Relaxed structures from a DFT study of the aqueous cleavage of the Ga-P bond of Ga(OH)2(H2O)-PH2 (a cluster model of GaP) by OH⁻; no further explicit waters, hydrolysis

They can include metastable forms and fragments. Learned potentials proposed many of the starting structures.

The reactants' complex (1 Ga, 7 H, 4 O and 1 P atoms, charge -1, singlet), relaxed in B3LYP-D4 in a continuum of water:
13
pbc="F F F"
O 0.937 2.003 -0.744
Ga 0.525 0.24 -0.244
O 0.583 0.417 1.642
O -1.305 0.043 -0.724
P 1.966 -1.444 -1.059
O -2.173 0.721 1.815
H 0.836 2.126 -1.699
H 0.906 -0.395 2.058
H -2.134 0.473 0.862
H -1.496 -0.874 -0.969
H 1.412 -1.453 -2.37
H 1.158 -2.521 -0.599
H -1.214 0.663 2.033

The products' complex (1 Ga, 7 H, 4 O and 1 P atoms, charge -1, singlet), relaxed in B3LYP-D4 in a continuum of water:
13
pbc="F F F"
O -0.128 -0.273 -3.171
Ga 0.104 -0.121 -1.324
O -1.295 -1.172 -0.676
O 0.059 1.636 -0.694
P -0.522 -0.072 2.615
O 1.796 -0.665 -0.75
H 0.583 0.178 -3.649
H -1.334 -1.102 0.291
H 1.978 -1.579 -1.01
H -0.811 2.036 -0.839
H -0.474 -0.297 4.017
H -0.832 1.308 2.72
H 0.875 0.124 2.471

An intermediate (1 Ga, 7 H, 4 O and 1 P atoms, charge -1, singlet), relaxed in B3LYP-D4 in a continuum of water:
13
pbc="F F F"
O 0.794 0.203 -1.768
Ga 1.173 -0.053 -0.001
O 2.162 -1.555 0.448
O 2.03 1.319 0.905
P -1.006 -0.319 1.126
O -1.774 0.312 -2.043
H -0.227 0.269 -1.892
H 1.892 -2.322 -0.078
H -1.82 -1.377 0.691
H 1.669 2.181 0.653
H -0.917 -0.567 2.509
H -1.877 0.782 1.083
H -2.098 1.127 -1.633
